Relaxed structures: Bi(0001) on Sn-ended Zr2SnC(0001) (211 MAX structure)

The metal film is strained to fit the substrate, and the learned potential PET-MAD placed it. DFT then relaxed the substrate's upper half and the film's two nearest planes, with the rest of the film rigid.

The substrate's slab alone (24 C, 24 Sn and 48 Zr atoms), relaxed in r2SCAN+rVV10:
96
Lattice="0 11.6585 0 -10.0966 5.8292 0 0 0 36.123" pbc="T T F"
Zr -3.367 1.947 5.5
Zr -0.002 1.947 5.5
Zr -8.415 4.862 5.5
Zr -5.05 4.862 5.5
Zr -1.684 4.862 5.5
Zr -6.733 7.777 5.5
Zr -3.367 7.777 5.5
Zr -0.002 7.777 5.5
Zr -8.415 10.691 5.5
Zr -5.05 10.691 5.5
Zr -1.684 10.691 5.5
Zr -6.733 13.606 5.5
C -0.002 0.004 6.723
C -5.05 2.919 6.723
C -1.684 2.919 6.723
C -6.732 5.834 6.723
C -3.367 5.834 6.723
C -0.002 5.834 6.723
C -8.415 8.748 6.723
C -5.05 8.748 6.723
C -1.684 8.748 6.723
C -6.732 11.663 6.723
C -3.367 11.663 6.723
C -8.415 14.578 6.723
Zr -1.684 0.976 7.977
Zr -6.732 3.89 7.977
Zr -3.367 3.89 7.977
Zr -0.002 3.89 7.977
Zr -8.415 6.805 7.977
Zr -5.05 6.805 7.977
Zr -1.684 6.805 7.977
Zr -6.732 9.72 7.977
Zr -3.367 9.72 7.977
Zr -0.002 9.72 7.977
Zr -8.415 12.634 7.977
Zr -5.05 12.634 7.977
Sn -3.365 1.943 10.399
Sn 0 1.943 10.399
Sn -8.414 4.858 10.399
Sn -5.048 4.858 10.399
Sn -1.683 4.858 10.399
Sn -6.731 7.772 10.399
Sn -3.365 7.772 10.399
Sn 0 7.772 10.399
Sn -8.414 10.687 10.399
Sn -5.048 10.687 10.399
Sn -1.683 10.687 10.399
Sn -6.731 13.602 10.399
Zr -1.681 0.973 12.8
Zr -6.733 3.89 12.801
Zr -3.364 3.889 12.8
Zr -8.412 6.803 12.802
Zr -5.048 6.802 12.802
Zr -1.681 6.802 12.802
Zr -10.093 9.718 12.801
Zr -6.73 9.716 12.802
Zr -3.365 9.714 12.801
Zr 0 9.716 12.803
Zr -8.414 12.633 12.802
Zr -5.048 12.632 12.799
C -5.046 2.919 14.046
C -1.68 2.914 14.048
C -6.73 11.663 14.049
C -3.366 11.66 14.046
C 0 0 14.05
C -6.734 5.832 14.052
C -3.362 5.83 14.051
C 0.001 5.83 14.055
C -8.41 8.749 14.052
C -5.046 8.741 14.052
C -1.683 8.746 14.055
C -8.413 14.575 14.055
Zr -3.365 1.945 15.286
Zr -5.048 4.864 15.287
Zr -1.68 4.853 15.292
Zr -10.09 7.774 15.286
Zr -6.731 7.774 15.295
Zr -3.358 7.771 15.297
Zr -0.001 7.773 15.295
Zr -8.412 10.698 15.296
Zr -5.049 10.685 15.284
Zr -1.686 10.692 15.29
Zr -6.726 13.606 15.29
Zr -8.42 16.512 15.297
Sn -1.66 1.03 17.868
Sn -6.709 3.914 17.858
Sn -3.423 3.881 17.871
Sn -1.654 6.729 17.878
Sn -8.408 6.775 17.882
Sn -5.035 6.827 17.884
Sn -10.063 9.71 17.858
Sn -6.746 9.729 17.88
Sn -3.378 9.716 17.855
Sn -0.081 9.723 17.88
Sn -5.021 12.584 17.864
Sn -8.38 12.715 17.88

The substrate's slab alone (24 C, 24 Sn and 48 Zr atoms), relaxed in r2SCAN+rVV10:
96
Lattice="0 11.6585 0 -10.0966 5.8292 0 0 0 36.123" pbc="T T F"
Zr -3.367 1.947 5.5
Zr -0.002 1.947 5.5
Zr -8.415 4.862 5.5
Zr -5.05 4.862 5.5
Zr -1.684 4.862 5.5
Zr -6.733 7.777 5.5
Zr -3.367 7.777 5.5
Zr -0.002 7.777 5.5
Zr -8.415 10.691 5.5
Zr -5.05 10.691 5.5
Zr -1.684 10.691 5.5
Zr -6.733 13.606 5.5
C -0.002 0.004 6.723
C -5.05 2.919 6.723
C -1.684 2.919 6.723
C -6.732 5.834 6.723
C -3.367 5.834 6.723
C -0.002 5.834 6.723
C -8.415 8.748 6.723
C -5.05 8.748 6.723
C -1.684 8.748 6.723
C -6.732 11.663 6.723
C -3.367 11.663 6.723
C -8.415 14.578 6.723
Zr -1.684 0.976 7.977
Zr -6.732 3.89 7.977
Zr -3.367 3.89 7.977
Zr -0.002 3.89 7.977
Zr -8.415 6.805 7.977
Zr -5.05 6.805 7.977
Zr -1.684 6.805 7.977
Zr -6.732 9.72 7.977
Zr -3.367 9.72 7.977
Zr -0.002 9.72 7.977
Zr -8.415 12.634 7.977
Zr -5.05 12.634 7.977
Sn -3.365 1.943 10.399
Sn 0 1.943 10.399
Sn -8.414 4.858 10.399
Sn -5.048 4.858 10.399
Sn -1.683 4.858 10.399
Sn -6.731 7.772 10.399
Sn -3.365 7.772 10.399
Sn 0 7.772 10.399
Sn -8.414 10.687 10.399
Sn -5.048 10.687 10.399
Sn -1.683 10.687 10.399
Sn -6.731 13.602 10.399
Zr -1.683 0.972 12.805
Zr -6.731 3.886 12.805
Zr -3.365 3.886 12.805
Zr 0 3.886 12.805
Zr -8.414 6.801 12.805
Zr -5.048 6.801 12.805
Zr -1.683 6.801 12.805
Zr -6.731 9.715 12.805
Zr -3.365 9.715 12.805
Zr 0 9.715 12.805
Zr -8.414 12.63 12.805
Zr -5.048 12.63 12.805
C 0 0 14.052
C -5.048 2.915 14.052
C -1.683 2.914 14.052
C -6.731 5.829 14.052
C -3.366 5.829 14.052
C 0 5.829 14.052
C -8.414 8.744 14.052
C -5.048 8.744 14.052
C -1.683 8.744 14.052
C -6.731 11.658 14.052
C -3.366 11.658 14.052
C -8.414 14.573 14.052
Zr -3.365 1.944 15.295
Zr 0 1.944 15.295
Zr -8.414 4.858 15.295
Zr -5.048 4.858 15.295
Zr -1.683 4.858 15.295
Zr -6.731 7.773 15.295
Zr -3.365 7.773 15.295
Zr 0 7.773 15.295
Zr -8.414 10.687 15.295
Zr -5.048 10.687 15.295
Zr -1.683 10.687 15.295
Zr -6.731 13.602 15.295
Sn -3.366 3.885 17.868
Sn 0 3.885 17.868
Sn -8.414 6.799 17.868
Sn -5.049 6.799 17.868
Sn -1.683 6.799 17.868
Sn -6.731 9.714 17.868
Sn -3.366 9.714 17.868
Sn 0 9.714 17.868
Sn -8.414 12.629 17.868
Sn -5.049 12.629 17.868
Sn -1.683 12.629 17.868
Sn -6.731 15.543 17.868

The strained film alone (42 Bi atoms), relaxed in r2SCAN+rVV10:
42
Lattice="0 11.6585 0 -10.0966 5.8292 0 0 0 36.123" pbc="T T F"
Bi -0.813 2.874 19.839
Bi -5.14 3.707 19.839
Bi -2.255 7.038 19.839
Bi -6.582 7.871 19.839
Bi -3.698 11.201 19.839
Bi -8.025 12.034 19.839
Bi -9.467 16.198 19.839
Bi -2.736 4.54 21.497
Bi -7.063 5.373 21.497
Bi -4.178 8.704 21.497
Bi -8.505 9.536 21.497
Bi -1.294 12.035 21.497
Bi -5.621 12.867 21.497
Bi -9.948 13.7 21.497
Bi -3.216 2.036 24.095
Bi -0.331 5.367 24.095
Bi -4.658 6.2 24.095
Bi -8.985 7.032 24.095
Bi -1.774 9.531 24.095
Bi -6.101 10.363 24.095
Bi -7.543 14.527 24.095
Bi -0.812 2.869 25.708
Bi -5.139 3.701 25.708
Bi -2.254 7.032 25.708
Bi -6.581 7.865 25.708
Bi -3.697 11.196 25.708
Bi -8.024 12.029 25.708
Bi -9.466 16.193 25.708
Bi -2.735 4.534 28.106
Bi -7.062 5.367 28.106
Bi -4.178 8.698 28.106
Bi -8.505 9.531 28.106
Bi -1.293 12.029 28.106
Bi -5.62 12.862 28.106
Bi -9.947 13.694 28.106
Bi -3.216 2.036 29.719
Bi -0.331 5.367 29.719
Bi -4.658 6.2 29.719
Bi -8.985 7.032 29.719
Bi -1.774 9.531 29.719
Bi -6.101 10.363 29.719
Bi -7.543 14.527 29.719
